Relaxed structures: AlS

Superlattices of AlS and AlSe were built with (110) interfaces. Each has n planes of S and then n of Se, and n was varied. Each stands free: its atoms and lattice relaxed, so the two kinds of layer share one in-plane lattice. The two pure crystals are given unstrained, in the same structure.

Al2SeS (Cmmm), 1 + 1 superlattice, unstable to distortion according to a learned potential, relaxed in PBEsol (VASP):
{"group": "Cmmm", "cell": {"a": 5.277, "b": 10.612, "c": 5.277}, "sites": [["Al", "4i", 0, 0.1203, 0], ["Al", "4j", 0, 0.3762, 0.5], ["S", "4j", 0, 0.1537, 0.5], ["Se", "4i", 0, 0.3518, 0]]}

Al2SeS (Cmmm), 1 + 1 superlattice, unstable to distortion according to a learned potential, relaxed in r2SCAN (VASP):
{"group": "Cmmm", "cell": {"a": 5.304, "b": 10.671, "c": 5.306}, "sites": [["Al", "4i", 0, 0.12, 0], ["Al", "4j", 0, 0.3764, 0.5], ["S", "4j", 0, 0.1554, 0.5], ["Se", "4i", 0, 0.3497, 0]]}

Al2SeS (Cmme), 2 + 2 superlattice, unstable to distortion according to a learned potential, relaxed in PBEsol (VASP):
{"group": "Cmme", "cell": {"a": 5.283, "b": 10.63, "c": 10.522}, "sites": [["Al", "8m", 0, 0.1269, 0.3829], ["Al", "8m", 0, 0.1295, 0.8622], ["S", "8m", 0, 0.0953, 0.6209], ["Se", "8m", 0, 0.1023, 0.1284]]}

Al2SeS (Cmme), 2 + 2 superlattice, unstable to distortion according to a learned potential, relaxed in r2SCAN (VASP):
{"group": "Cmme", "cell": {"a": 5.309, "b": 10.687, "c": 10.598}, "sites": [["Al", "8m", 0, 0.1272, 0.3823], ["Al", "8m", 0, 0.1297, 0.8588], ["S", "8m", 0, 0.0939, 0.6199], ["Se", "8m", 0, 0.1, 0.1299]]}

Al2SeS (Cmmm), 3 + 3 superlattice, unstable to distortion according to a learned potential, relaxed in HSE06 (VASP):
{"group": "Cmmm", "cell": {"a": 5.303, "b": 10.63, "c": 15.836}, "sites": [["Al", "4i", 0, 0.3796, 0], ["Al", "4j", 0, 0.1228, 0.5], ["Al", "8n", 0, 0.1202, 0.1767], ["Al", "8n", 0, 0.3769, 0.3421], ["S", "4j", 0, 0.3436, 0.5], ["S", "8n", 0, 0.1559, 0.3397], ["Se", "4i", 0, 0.1493, 0], ["Se", "8n", 0, 0.3503, 0.173]]}

Al2SeS (Cmmm), 3 + 3 superlattice, unstable to distortion according to a learned potential, relaxed in PBEsol (VASP):
{"group": "Cmmm", "cell": {"a": 5.287, "b": 10.61, "c": 15.792}, "sites": [["Al", "4i", 0, 0.3792, 0], ["Al", "4j", 0, 0.1231, 0.5], ["Al", "8n", 0, 0.1205, 0.1763], ["Al", "8n", 0, 0.3766, 0.3418], ["S", "4j", 0, 0.3458, 0.5], ["S", "8n", 0, 0.1537, 0.3394], ["Se", "4i", 0, 0.1469, 0], ["Se", "8n", 0, 0.3527, 0.1725]]}

Al2SeS (Cmmm), 3 + 3 superlattice, unstable to distortion according to a learned potential, relaxed in r2SCAN (VASP):
{"group": "Cmmm", "cell": {"a": 5.314, "b": 10.678, "c": 15.874}, "sites": [["Al", "4i", 0, 0.3795, 0], ["Al", "4j", 0, 0.1228, 0.5], ["Al", "8n", 0, 0.1202, 0.177], ["Al", "8n", 0, 0.3769, 0.3423], ["S", "4j", 0, 0.344, 0.5], ["S", "8n", 0, 0.1555, 0.34], ["Se", "4i", 0, 0.1494, 0], ["Se", "8n", 0, 0.3503, 0.1733]]}

AlSe (I4/mmm), unstable to distortion according to a learned potential, relaxed in HSE06 (VASP):
{"group": "I4/mmm", "cell": {"a": 3.842, "c": 10.768}, "sites": [["Al", "4e", 0, 0, 0.1203], ["Se", "4e", 0, 0, 0.3492]]}

AlSe (I4/mmm), unstable to distortion according to a learned potential, relaxed in r2SCAN (VASP):
{"group": "I4/mmm", "cell": {"a": 3.85, "c": 10.836}, "sites": [["Al", "4e", 0, 0, 0.1202], ["Se", "4e", 0, 0, 0.3489]]}
